Relaxed surfaces of Ca6Bi3O2 (I4/mmm)

Miller indices refer to the conventional cell with roughly a = 4.8 Å, c = 26.0 Å. A slab's termination, or an adsorbate's site, needn't be the most stable one. Unless it was free, the lattice is the bulk crystal's, which may come from another functional.

A (001) slab (3 Bi, 6 Ca and 2 O atoms), relaxed in r2SCAN+rVV10:
11
Lattice="4.7034 0 0 0 4.7034 0 0 0 24.8373" pbc="T T F"
Ca 0 0 7.558
Bi 2.352 2.352 7.733
O 0 0 9.783
Ca 2.352 0 10.198
Ca 0 2.352 10.198
Bi 2.352 2.352 12.419
Ca 2.352 0 14.639
Ca 0 2.352 14.639
O 0 0 15.054
Bi 2.352 2.352 17.104
Ca 0 0 17.279

A (001) slab with Bi2Ca4 beyond the crystal's formula (8 Bi, 16 Ca and 4 O atoms), relaxed in r2SCAN+rVV10:
28
Lattice="6.6517 0 0 0 6.6517 0 0 0 32.2656" pbc="T T F"
Ca 3.088 0.238 9.426
Ca 6.414 3.563 9.426
Bi 6.414 0.238 9.613
Bi 3.088 3.563 9.613
O 3.088 0.238 11.885
O 6.414 3.563 11.885
Ca 1.425 1.9 11.963
Ca 4.751 1.9 11.963
Ca 1.425 5.226 11.963
Ca 4.751 5.226 11.963
Bi 6.414 0.238 14.31
Bi 3.088 3.563 14.31
Ca 3.088 0.238 14.734
Ca 6.414 3.563 14.734
Ca 6.414 0.238 17.532
Ca 3.088 3.563 17.532
Bi 3.088 0.238 17.955
Bi 6.414 3.563 17.955
Ca 1.425 1.9 20.302
Ca 4.751 1.9 20.302
Ca 1.425 5.226 20.302
Ca 4.751 5.226 20.302
O 6.414 0.238 20.38
O 3.088 3.563 20.38
Bi 3.088 0.238 22.653
Bi 6.414 3.563 22.653
Ca 6.414 0.238 22.84
Ca 3.088 3.563 22.84

A (213) slab (18 Bi, 36 Ca and 12 O atoms), relaxed in r2SCAN+rVV10 with the first 24 atoms held:
66
Lattice="10.5172 0 0 -1.0517 13.1828 0 0 0 27.1084" pbc="T T F"
Bi 8.414 5.988 11.429
Bi 1.052 9.712 11.595
Ca 3.155 3.669 12.001
Ca 9.466 12.283 12.044
O 4.207 11.89 12.141
Ca 1.052 6.528 12.379
Bi 8.414 1.51 12.533
Ca 4.207 9.675 12.687
O 1.052 4.313 12.925
Ca 6.31 3.92 13.022
Ca 2.103 12.535 13.065
Bi 4.207 6.492 13.472
Bi 7.362 10.215 13.637
Ca 9.466 4.172 14.043
Ca 5.259 12.786 14.086
O 0 12.394 14.183
Ca 7.362 7.031 14.422
Bi 4.207 2.014 14.575
Ca 0 10.179 14.729
O 7.362 4.817 14.968
Ca 2.103 4.424 15.064
Ca 8.414 13.038 15.107
Bi 0 6.995 15.514
Bi 3.155 10.718 15.679
Bi 8.042 8.357 7.708
Ca 6.98 11.31 7.923
Bi 6.366 0.708 8.176
O 1.886 10.576 8.391
Ca 9.596 5.337 8.525
Ca 2.34 8.561 8.753
Ca -0.108 11.127 8.86
Ca 4.079 2.801 8.977
Ca 9.5 1.04 9.102
O 9.302 3.276 9.176
Bi 2.168 5.408 9.264
Bi 5.49 9.092 9.463
Ca 3.147 11.826 9.622
O 8.309 11.903 9.699
Ca 7.258 3.149 10.039
Bi 1.999 0.895 10.3
Ca 5.166 6.066 10.473
O 5.176 3.806 10.76
Ca 8.406 9.03 10.903
Ca 0.095 3.439 11.026
Ca 6.183 12.149 10.991
Ca 2.008 0.085 16.083
Ca 5.386 4.558 16.117
Ca 3.163 7.677 16.206
O 6.393 12.9 16.349
Ca 6.403 10.641 16.635
Bi 0.104 2.629 16.809
Ca 5.362 0.375 17.069
O 3.26 4.804 17.409
Ca 8.422 4.881 17.487
Bi 6.079 7.615 17.645
Bi 9.401 11.299 17.845
O 3.319 0.248 17.933
Ca 3.12 2.484 18.006
Ca 8.542 0.723 18.131
Ca 1.16 5.579 18.248
Ca 9.229 8.146 18.355
Ca 1.973 11.37 18.583
O 9.683 6.131 18.718
Bi 6.255 2.816 18.932
Ca 4.589 5.397 19.185
Bi 3.527 8.35 19.4

A (101) slab (9 Bi, 18 Ca and 6 O atoms), relaxed in r2SCAN+rVV10:
33
Lattice="4.7034 0 0 -2.3517 13.0139 0 0 0 28.0946" pbc="T T F"
Ca 0 2.792 7.544
O 2.352 3.276 7.749
Ca 2.352 5.353 8.474
Bi 2.352 8.547 8.475
Ca 0 10.866 8.959
Bi 0 0.071 9.166
Ca 2.352 2.176 9.863
Bi 0 4.55 10.388
Ca 0 7.853 10.843
O 0 10.119 11.159
Ca 2.352 10.525 11.262
Ca 0 1.7 12.135
O 2.352 2.122 12.234
Ca 2.352 4.368 12.713
Bi 2.352 7.683 13.161
Ca 0 10.03 13.617
Bi 2.352 12.164 14.047
Ca 2.352 1.284 14.477
Bi 0 3.631 14.934
Ca 0 6.946 15.382
O 0 9.192 15.86
Ca 2.352 9.614 15.96
Ca 0 0.789 16.832
O 2.352 1.195 16.936
Ca 2.352 3.461 17.252
Bi 2.352 6.764 17.707
Ca 0 9.139 18.232
Bi 2.352 11.243 18.928
Ca 2.352 0.448 19.136
Bi 0 2.767 19.62
Ca 0 5.961 19.621
O 0 8.038 20.346
Ca 2.352 8.522 20.55

A (215) slab (18 Bi, 36 Ca and 12 O atoms), relaxed in r2SCAN+rVV10:
66
Lattice="10.5172 0 0 -5.2586 13.8378 0 0 0 28.5882" pbc="T T F"
Ca 2.607 0.243 8.476
Ca 0.018 10.985 8.933
O -0.893 12.927 8.853
Bi 4.058 2.929 9.251
Bi 3.043 11.881 9.283
Bi 0.025 7.88 9.443
Ca 6.039 0.408 9.458
Ca 1.838 5.273 9.571
O 1.001 0.122 9.988
Ca 9.383 0.869 10.269
Ca 3.044 8.78 10.478
Ca 4.99 5.638 10.568
Ca -4.511 11.908 10.746
O 3.056 6.521 11.11
Bi 6.303 8.638 11.206
Bi -0.158 3.709 11.33
O 7.239 1.028 11.441
Ca -1.968 6.242 11.45
Ca 2.041 1.479 11.491
Bi -1.301 12.447 11.752
Ca -0.962 9.347 12.167
Ca 5.199 1.902 12.265
Ca 2.031 12.797 12.412
Ca 1.078 6.593 12.474
Ca 8.33 2.275 13.231
Bi 6.307 4.722 13.238
O -1.005 7.374 13.214
Bi 2.165 9.7 13.415
O 3.069 2.065 13.494
Ca 4.248 7.122 13.459
Bi 5.094 13.441 13.684
Ca 5.372 10.263 14.004
Ca 0.948 2.906 14.278
Ca 7.466 7.486 14.31
Ca 3.042 0.128 14.584
Bi -1.939 10.788 14.904
Ca 4.166 3.27 15.129
O 5.345 8.327 15.094
Bi 6.249 0.692 15.173
O -1.099 3.018 15.374
Bi 2.107 5.669 15.35
Ca 0.084 8.117 15.357
Ca 7.335 3.798 16.115
Ca 1.124 11.432 16.177
Ca 3.215 8.489 16.323
Ca 9.376 1.044 16.422
Bi 4.456 11.782 16.837
Ca -0.136 4.15 17.138
Ca 6.373 8.913 17.097
O 1.175 9.364 17.147
Bi -1.946 6.683 17.258
Bi 2.111 1.754 17.382
O 5.357 3.871 17.479
Ca -2.851 12.321 17.842
Ca 3.424 4.754 18.02
Ca 5.37 1.612 18.11
Ca -0.969 9.523 18.319
O -3.104 10.27 18.6
Ca 6.575 5.118 19.017
Bi 8.389 2.512 19.146
Ca 2.375 9.984 19.13
Bi 4.356 7.463 19.337
Bi 0.112 12.348 19.305
O 4.048 11.302 19.736
Ca 3.138 13.245 19.656
Ca 5.807 10.148 20.113

A (215) slab (27 Bi, 54 Ca and 18 O atoms), relaxed in r2SCAN+rVV10:
99
Lattice="10.5172 0 0 -5.2586 13.8378 0 0 0 34.4252" pbc="T T F"
Ca 2.676 0.33 8.362
Ca 0.154 10.96 8.804
O -0.858 12.911 8.928
Bi 3.094 11.912 9.137
Bi 4.093 3.003 9.162
Ca 6.147 0.5 9.422
Ca 1.829 5.352 9.518
Bi -0.05 7.963 9.528
O 1.064 0.161 9.76
Ca 9.471 0.896 10.213
Ca 3.047 8.832 10.515
Ca 4.968 5.674 10.611
Ca -4.465 11.947 10.605
O 3.018 6.579 11.051
O 7.285 1.051 11.349
Bi -0.162 3.787 11.267
Bi 6.26 8.713 11.328
Bi -1.158 12.598 11.259
Ca 2.047 1.492 11.384
Ca -2.011 6.304 11.539
Ca 5.198 1.894 12.226
Ca -1.053 9.481 12.32
Ca 2.115 12.792 12.299
Ca 1.056 6.637 12.455
Ca 8.358 2.237 13.168
Bi 6.296 4.706 13.274
O -1.048 7.434 13.267
Bi 5.194 13.52 13.266
O 3.114 1.932 13.404
Ca 4.247 7.168 13.542
Bi 2.111 9.716 13.47
Ca 0.958 2.76 14.202
Ca 5.279 10.43 14.32
Ca 7.38 7.533 14.402
Ca -2.221 13.756 14.436
Bi 6.247 0.492 15.068
Ca 4.183 3.139 15.149
O 5.281 8.332 15.207
O 9.413 2.759 15.336
Bi 2.095 5.557 15.268
Bi -2.063 10.614 15.305
Ca 0.01 7.977 15.39
Ca 7.338 3.556 16.104
Ca 9.411 0.665 16.226
Ca 1.061 11.291 16.283
Ca 3.143 8.404 16.385
Bi 2.056 1.389 17.119
Ca -0.027 3.968 17.124
O 5.253 3.596 17.249
Bi -2.103 6.395 17.213
O 1.058 9.193 17.176
Ca 6.338 8.821 17.301
Bi 4.254 11.4 17.306
Ca 3.167 4.386 18.041
Ca 5.25 1.498 18.142
Ca -3.1 12.124 18.199
Ca -1.028 9.234 18.321
Ca 6.3 4.813 19.035
Bi 8.374 2.175 19.12
O -3.102 10.031 19.089
O 1.03 4.458 19.218
Bi 4.215 7.232 19.157
Ca 2.127 9.65 19.277
Bi 0.063 12.298 19.357
Ca -1.07 5.256 20.023
Ca 3.273 12.871 19.989
Ca 1.032 2.36 20.105
Ca 5.352 10.029 20.223
Ca 2.063 5.622 20.883
Bi 4.2 3.074 20.955
O 3.197 10.857 21.021
O 7.358 5.356 21.158
Bi 0.014 8.083 21.152
Bi -4.143 13.108 21.159
Ca -2.047 10.553 21.257
Ca 5.255 6.152 21.97
Ca 7.364 3.309 22.105
Ca -1.063 13.835 22.127
Ca 1.112 10.896 22.2
Ca -2.196 6.486 22.886
Ca 4.264 11.297 23.041
Bi 0.05 4.077 23.097
O -0.975 11.738 23.076
Bi 7.469 0.191 23.166
Bi 6.473 9.003 23.159
O 3.292 6.211 23.374
Ca 0.258 0.842 23.82
Ca 1.342 7.115 23.814
Ca 3.264 3.957 23.91
Ca -3.161 11.894 24.212
O 5.246 12.628 24.665
Bi 6.361 4.826 24.897
Ca 4.481 7.438 24.908
Ca 0.163 12.289 25.003
Bi 3.216 0.878 25.288
Bi 2.217 9.787 25.263
O 1.909 13.717 25.497
Ca 6.157 1.829 25.621
Ca 3.634 12.46 26.063

A (316) slab (24 Bi, 48 Ca and 16 O atoms), relaxed in r2SCAN+rVV10 with the first 42 atoms held:
88
Lattice="14.8033 0 0 5.9777 13.6195 0 0 0 28.7393" pbc="T T F"
Ca 7.57 4.799 12.052
Bi 10.815 11.496 12.149
Ca 11.013 5.724 12.233
Ca 14.002 12.534 12.233
Bi 11.067 0.015 12.263
Ca 14.11 1.116 12.293
Ca 17.099 7.926 12.293
Bi 2.493 2.154 12.377
Ca 5.739 8.851 12.474
O 9.543 3.933 12.803
O 16.328 5.828 13.128
Ca 5.329 0.91 13.456
Ca 8.772 1.835 13.638
Bi 8.574 7.607 13.554
Ca 11.76 8.645 13.638
Ca 14.857 4.037 13.697
Bi 14.803 9.746 13.667
Ca 17.846 10.847 13.697
Bi 6.23 11.885 13.781
Ca 3.497 4.962 13.879
O 7.301 0.044 14.207
O 14.086 1.939 14.532
Ca 9.065 10.64 14.861
Bi 6.332 3.718 14.958
Ca 9.519 4.756 15.042
Ca 12.508 11.566 15.042
Ca 12.616 0.148 15.101
Bi 12.562 5.857 15.072
Ca 15.605 6.958 15.101
Bi 3.988 7.996 15.186
Ca 1.255 1.073 15.283
O 11.037 9.775 15.611
O 17.822 11.669 15.937
Ca 6.823 6.751 16.265
Ca 7.277 0.867 16.447
Ca 10.266 7.677 16.447
Bi 10.068 13.448 16.363
Bi 10.32 1.968 16.476
Ca 13.363 3.069 16.506
Ca 16.352 9.878 16.506
Bi 16.55 4.107 16.59
Ca 4.991 10.804 16.688
Ca 2.876 5.718 8.028
O 4.45 7.158 7.961
Ca 6.487 6.945 8.511
O 2.376 3.724 9.078
Bi 15.466 7.706 9.191
Bi 9.328 5.619 9.31
Ca 12.478 6.427 9.385
Ca 18.619 8.724 9.384
Ca 15.632 2.027 9.483
Bi 6.934 9.967 9.527
Ca 4.266 3.092 10.024
O 0.138 0.078 10.46
Bi 7.095 1.706 10.692
Ca 9.679 8.656 10.734
Bi 13.292 3.78 10.75
Ca 19.46 11.873 10.777
Ca 10.222 2.819 10.86
Ca 16.294 5.017 10.917
Ca 13.379 9.258 10.887
Bi 4.726 6.022 11.101
O 11.801 7.764 11.19
Ca 7.936 12.664 11.178
O 18.565 9.725 11.662
O 8.8 5.877 17.077
O 15.564 7.839 17.549
Ca 4.625 2.939 17.561
Bi 7.835 9.581 17.638
Ca 11.071 10.586 17.822
Ca 13.986 6.345 17.852
Ca 17.143 12.783 17.879
Bi 14.292 0.277 18.048
Ca 7.905 3.73 17.962
Ca 17.686 6.947 18.006
Bi 14.073 11.823 17.989
O 6.446 1.905 18.279
Ca 8.295 12.511 18.716
Bi 5.627 5.636 19.213
Ca 11.733 13.575 19.257
Ca 8.746 6.879 19.355
Ca 14.887 9.175 19.355
Bi 18.037 9.984 19.429
Bi 11.899 7.897 19.548
O 10.185 11.879 19.662
Ca 6.074 8.658 20.229
Ca 9.685 9.885 20.711
O 8.112 8.444 20.778

A (314) slab (24 Bi, 48 Ca and 16 O atoms), relaxed in r2SCAN+rVV10:
88
Lattice="13.2247 0 0 1.6728 14.7792 0 0 0 28.5011" pbc="T T F"
Ca 4.158 13.232 7.572
Bi 5.145 2.682 8.496
O 4.448 11.379 8.579
Bi 1.653 14.554 8.81
Ca 3.557 9.277 9.075
Ca 2.125 2.036 9.156
Ca 6.561 11.384 9.337
Bi 9.661 10.906 9.519
Ca 12.419 12.577 9.452
Ca 8.287 3.531 9.696
Bi 6.192 14.601 9.784
O 3.687 7.206 9.964
O 10.218 2.925 10.205
Ca 2.92 5.124 10.312
Bi 14.121 10.196 10.545
Ca 3.283 12.279 10.576
Ca 10.881 0.967 10.69
Ca 5.728 7.024 10.783
Ca 11.444 8.415 10.751
Bi 8.807 6.524 10.874
Ca 9.326 13.805 11.063
O 2.433 2.729 11.21
O 11.578 13.624 11.285
Ca 4.68 2.456 11.818
Bi 13.336 6.006 11.792
Bi 5.326 9.976 11.842
Ca 1.683 0.514 11.907
Ca 10.743 4.089 11.966
Ca 2.61 7.957 11.993
Ca 11.575 11.302 12.328
Ca 8.557 9.509 12.398
Bi 7.871 1.991 12.469
O 3.37 13.121 12.699
O 10.781 9.199 12.877
Ca 1.667 3.634 13.224
Bi 4.444 5.446 13.195
Ca 5.577 12.883 13.303
Bi 12.393 1.611 13.462
Ca 2.514 10.872 13.467
Ca 7.688 5.122 13.725
Ca 10.79 6.974 13.68
Ca 11.552 14.413 13.678
Bi 8.821 12.456 13.941
O 2.513 8.684 14.223
O 9.875 4.882 14.278
Bi 3.567 1.11 14.56
Ca 1.598 6.592 14.821
Ca 4.7 8.445 14.776
Ca 2.509 13.933 14.823
Ca 9.875 2.694 15.034
Bi 13.22 11.955 15.039
Ca 6.811 0.683 15.198
Bi 7.944 8.12 15.306
Ca 10.721 9.932 15.277
O 1.607 4.368 15.624
O 9.019 0.445 15.802
Bi 4.517 11.576 16.032
Ca 3.832 4.058 16.103
Ca 0.813 2.264 16.173
Ca 9.778 5.61 16.508
Ca 1.645 9.477 16.535
Ca 10.705 13.052 16.594
Bi 7.062 3.59 16.659
Bi 12.277 7.56 16.709
Ca 7.708 11.11 16.683
O 2.483 14.722 17.216
O 9.955 10.837 17.292
Ca 4.735 14.541 17.438
Bi 3.581 7.043 17.627
Ca 6.66 6.543 17.718
Ca 0.945 5.152 17.75
Ca 1.507 12.6 17.811
Ca 9.105 1.288 17.926
Bi 11.492 3.371 17.956
Ca 9.468 8.443 18.189
O 2.17 10.642 18.296
O 8.701 6.36 18.537
Bi 7.869 13.745 18.718
Ca 4.101 10.035 18.805
Ca 13.194 0.989 19.049
Bi 2.727 2.66 18.982
Ca 5.827 2.183 19.164
Ca 10.263 11.53 19.346
Ca 8.832 4.289 19.426
Bi 12.408 13.791 19.691
O 7.94 2.187 19.922
Bi 7.243 10.885 20.005
Ca 8.23 0.334 20.929

A (102) slab (15 Bi, 30 Ca and 10 O atoms), relaxed in r2SCAN+rVV10:
55
Lattice="4.7034 0 0 0 27.273 0 0 0 27.0312" pbc="T T F"
Bi 0 19.836 7.498
Ca 0 27.145 7.732
O 2.352 0.302 8.032
Ca 2.352 22.083 8.287
Bi 0 24.2 8.869
Ca 2.352 2.217 9.116
Bi 2.352 5.356 9.605
Ca 2.352 18.884 9.593
Ca 2.352 12.568 9.906
Ca 2.352 26.123 9.916
O 0 13.003 10.196
O 2.352 20.973 10.362
Ca 0 7.537 10.48
Ca 0 21.381 10.51
Bi 0 1.065 10.86
Bi 2.352 9.649 11.102
Ca 0 14.923 11.247
Ca 0 4.279 11.801
Bi 0 18.128 11.755
Ca 0 11.574 12.106
Ca 0 25.25 12.087
O 2.352 25.642 12.282
O 0 6.441 12.553
Ca 2.352 6.833 12.723
Ca 2.352 20.41 12.719
Bi 2.352 13.846 12.991
Ca 2.352 0.487 13.111
Bi 0 22.406 13.516
Ca 2.352 17.052 13.921
Bi 2.352 3.693 14.04
Ca 2.352 10.706 14.309
Ca 2.352 24.402 14.313
O 0 11.098 14.479
O 2.352 19.17 14.75
Ca 0 5.966 14.925
Ca 0 19.562 14.944
Ca 0 13.261 15.23
Bi 0 26.684 15.277
Ca 0 2.616 15.785
Bi 2.352 7.89 15.929
Bi 0 16.474 16.171
Ca 0 23.431 16.521
Ca 0 10.002 16.551
O 2.352 23.839 16.669
O 0 4.537 16.836
Ca 2.352 4.971 17.125
Ca 2.352 18.689 17.115
Bi 2.352 12.183 17.426
Ca 2.352 25.928 17.438
Ca 2.352 15.323 17.915
Bi 0 20.612 18.162
Ca 2.352 22.73 18.744
O 2.352 17.237 18.999
Ca 0 17.667 19.299
Bi 0 24.976 19.533

A (301) slab (21 Bi, 42 Ca and 14 O atoms), relaxed in r2SCAN+rVV10:
77
Lattice="4.7034 0 0 -2.3517 38.4709 0 0 0 25.7024" pbc="T T F"
Ca 0 2.461 7.584
O 2.352 2.963 7.704
Bi 2.352 8.298 7.948
Bi 2.352 12.889 7.979
Ca 0 10.663 8.056
Ca 2.352 5.116 8.164
Ca 0 15.101 8.286
Bi 2.352 17.46 8.42
Ca 0 23.265 8.71
O 2.352 22.791 8.756
Ca 2.352 20.588 8.998
Ca 0 28.172 9.069
O 2.352 28.62 9.194
Bi 2.352 33.948 9.33
Bi 0 0.007 9.578
Ca 0 36.279 9.567
Ca 2.352 30.779 9.702
Ca 2.352 2.148 9.949
Bi 0 4.566 10.148
Ca 0 7.909 10.302
O 0 10.193 10.341
Ca 2.352 10.609 10.367
Ca 2.352 14.91 10.591
O 0 15.328 10.608
Ca 0 17.602 10.81
Bi 0 25.582 10.934
Bi 0 20.951 11.019
Ca 2.352 23.368 11.08
Ca 2.352 27.753 11.421
Bi 0 30.15 11.671
Ca 0 33.505 11.727
O 0 35.816 11.881
Ca 2.352 36.216 11.914
Ca 0 1.94 12.279
O 2.352 2.384 12.321
Ca 2.352 4.707 12.429
Bi 2.352 8.044 12.61
Ca 0 10.464 12.738
Bi 2.352 12.632 12.851
Ca 0 14.8 12.964
Bi 2.352 17.22 13.093
Ca 2.352 20.557 13.273
O 2.352 22.88 13.381
Ca 0 23.324 13.424
Ca 0 27.519 13.789
O 2.352 27.919 13.821
Ca 2.352 30.23 13.975
Bi 2.352 33.585 14.032
Ca 0 35.982 14.281
Ca 2.352 1.896 14.623
Bi 0 4.313 14.683
Bi 2.352 38.153 14.768
Ca 0 7.662 14.892
O 0 9.936 15.095
Ca 2.352 10.354 15.112
Ca 2.352 14.655 15.336
O 0 15.071 15.361
Ca 0 17.354 15.401
Bi 0 20.698 15.554
Ca 2.352 23.116 15.754
Ca 0 32.956 16.001
Bi 0 25.257 16.125
Ca 2.352 27.456 16.135
Bi 0 29.787 16.372
O 0 35.114 16.508
Ca 2.352 35.562 16.634
Ca 2.352 4.676 16.704
O 2.352 2.473 16.946
Ca 0 1.999 16.992
Bi 2.352 7.804 17.282
Ca 0 10.163 17.416
Ca 2.352 20.148 17.538
Ca 0 14.601 17.646
Bi 2.352 12.375 17.724
Bi 2.352 16.966 17.755
O 2.352 22.301 17.999
Ca 0 22.803 18.119

A (219) slab (21 Bi, 42 Ca and 14 O atoms), relaxed in r2SCAN+rVV10 with the first 29 atoms held:
77
Lattice="10.5172 0 0 -3.1552 15.9194 0 0 0 27.2696" pbc="T T F"
Ca -2.103 14.92 11.467
Ca 2.103 2.41 11.562
Ca -1.052 9.469 11.574
Bi 0 12.507 11.944
Ca 1.052 6.684 12.325
Ca 1.052 15.545 12.313
Ca 2.103 10.094 12.42
Bi 5.259 2.797 12.584
O 7.362 9.769 12.66
O 2.103 0.576 12.918
Bi 4.207 7.548 12.995
Ca 7.362 0.251 13.159
Ca 8.414 3.661 13.253
Ca 5.259 10.72 13.265
Bi 6.31 13.758 13.635
Ca 0 0.876 14.004
Ca 7.362 7.935 14.017
Ca -2.103 11.345 14.111
Bi 1.052 4.048 14.275
O 3.155 11.02 14.351
O 8.414 1.827 14.609
Bi 0 8.799 14.686
Ca 3.155 1.502 14.85
Ca 4.207 4.912 14.944
Ca 1.052 11.97 14.957
Bi 2.103 15.008 15.326
Ca 6.31 2.127 15.696
Ca 3.155 9.186 15.708
Ca 4.207 12.596 15.802
Bi 8.228 1.327 7.934
Ca 7.032 7.043 8.045
O 8.916 6.071 8.192
Ca 6.246 12.035 8.193
Ca -2.824 15.746 8.236
Bi 8.438 9.892 8.282
Ca 9.525 4.198 8.944
Ca -0.134 7.461 9.014
Ca -1.211 12.744 9.111
Bi 0.094 15.802 9.059
O 7.259 13.77 9.219
Bi 2.072 5.039 9.54
O 5.314 7.29 9.46
Ca 3.193 8.066 9.836
Ca 6.001 1.163 10
Ca 2.169 13.593 9.991
Bi 4.102 11.205 10.121
Ca 5.283 14.257 10.616
Ca 6.336 8.879 10.728
Bi 9.475 1.47 10.797
Ca 5.142 5.506 10.772
O 1.031 8.504 10.934
O 3.194 15.177 11.186
Bi 8.361 6.243 11.411
Bi 7.414 5.352 15.859
O -1.09 12.338 16.084
O 4.227 3.092 16.336
Ca 9.44 2.717 16.541
Ca 0.117 6.089 16.498
Bi 6.301 10.126 16.473
Ca 7.337 13.258 16.654
Bi 1.156 0.391 17.148
Ca -0.743 10.433 17.27
Ca -0.065 13.922 17.278
Ca 2.065 3.529 17.433
Bi 3.187 6.556 17.729
O -0.055 4.305 17.81
O 5.362 13.745 18.051
Bi 2.01 11.713 18.211
Ca 3.315 14.772 18.159
Ca 5.392 4.135 18.256
Ca 6.251 7.398 18.326
Bi 7.337 1.703 18.987
Ca 4.927 11.769 19.034
O 6.86 5.525 19.078
Ca 6.374 15.48 19.077
Ca 8.744 4.553 19.225
Bi 7.548 10.269 19.335

A (305) slab (21 Bi, 42 Ca and 14 O atoms), relaxed in r2SCAN+rVV10 with the first 33 atoms held:
77
Lattice="4.7034 0 0 -2.3517 40.159 0 0 0 27.2102" pbc="T T F"
Ca 0 7.545 11.418
Ca 2.352 23.729 11.455
Ca 0 1.437 12.007
Bi 2.352 17.337 11.957
O 2.352 1.824 12.126
O 0 9.726 12.086
Bi 0 25.855 12.106
Ca 2.352 10.113 12.205
Bi 2.352 34.372 12.255
Ca 2.352 4.005 12.794
Ca 2.352 27.98 12.757
Ca 2.352 20.472 12.917
Ca 0 36.656 12.954
Ca 2.352 14.364 13.506
Bi 0 30.265 13.456
O 0 14.751 13.625
O 2.352 22.654 13.585
Bi 2.352 38.782 13.605
Ca 0 23.04 13.704
Bi 2.352 7.14 13.754
Ca 2.352 0.748 14.256
Ca 0 16.932 14.293
Ca 0 33.4 14.416
Ca 0 9.425 14.453
Bi 0 3.033 14.956
Ca 0 27.292 15.006
Bi 2.352 11.55 15.104
O 2.352 27.678 15.124
O 0 35.581 15.084
Ca 2.352 35.968 15.203
Bi 0 20.067 15.253
Ca 0 13.676 15.755
Ca 2.352 29.859 15.792
Ca 0 2.937 7.508
O 2.352 3.4 7.766
Bi 2.352 35.708 7.827
Ca 0 38.047 8.427
Ca 2.352 5.397 8.698
Bi 0 0.073 8.862
Ca 2.352 15.81 9.013
Bi 2.352 8.547 9.182
O 0 16.281 9.249
Ca 2.352 2.083 9.753
Ca 0 10.771 9.967
Ca 0 34.949 9.984
Ca 0 18.302 10.142
Bi 2.352 12.95 10.426
Bi 0 4.383 10.504
Ca 0 28.677 10.516
O 0 37.091 10.577
Bi 0 21.479 10.66
O 2.352 29.176 10.739
Ca 2.352 37.533 10.699
Ca 0 15.005 11.257
Ca 2.352 31.195 11.63
Ca 0 6.21 15.58
Ca 2.352 22.4 15.953
O 0 8.228 16.471
Ca 2.352 40.031 16.511
O 2.352 0.314 16.633
Bi 2.352 15.926 16.551
Ca 2.352 8.728 16.695
Bi 2.352 33.022 16.706
Bi 0 24.455 16.784
Ca 2.352 19.103 17.069
Ca 2.352 2.455 17.227
Ca 2.352 26.634 17.243
Ca 0 35.322 17.457
O 2.352 21.124 17.961
Bi 0 28.857 18.028
Ca 0 21.594 18.198
Bi 2.352 37.332 18.348
Ca 0 32.008 18.512
Ca 0 39.517 18.783
Bi 0 1.697 19.383
O 0 34.005 19.444
Ca 2.352 34.467 19.702

A (103) slab (9 Bi, 18 Ca and 6 O atoms), relaxed in r2SCAN+rVV10:
33
Lattice="4.7034 0 0 -2.3517 14.6153 0 0 0 27.7111" pbc="T T F"
Bi 2.352 3.823 7.531
Ca 0 5.961 8.622
Ca 2.352 11.048 8.808
O 0 11.431 9.178
Ca 0 2.615 9.474
Bi 2.352 7.973 9.504
O 0 4.577 10.525
Ca 0 13.14 10.544
Ca 2.352 4.959 10.729
Ca 0 9.709 10.821
Bi 2.352 1.581 11.514
Bi 2.352 11.786 12.091
Ca 0 3.688 12.782
Ca 2.352 8.541 12.84
O 0 8.9 13.09
Ca 0 0.2 13.49
Bi 2.352 5.533 13.856
Ca 0 10.867 14.221
O 0 2.167 14.621
Ca 2.352 2.526 14.871
Ca 0 7.379 14.929
Bi 0 13.896 15.62
Bi 2.352 9.485 16.197
Ca 0 1.358 16.89
Ca 2.352 6.107 16.982
O 0 6.49 17.186
Ca 2.352 12.542 17.167
Bi 2.352 3.094 18.207
Ca 0 8.452 18.237
O 2.352 14.251 18.533
Ca 2.352 0.019 18.903
Ca 0 5.106 19.089
Bi 2.352 7.244 20.18
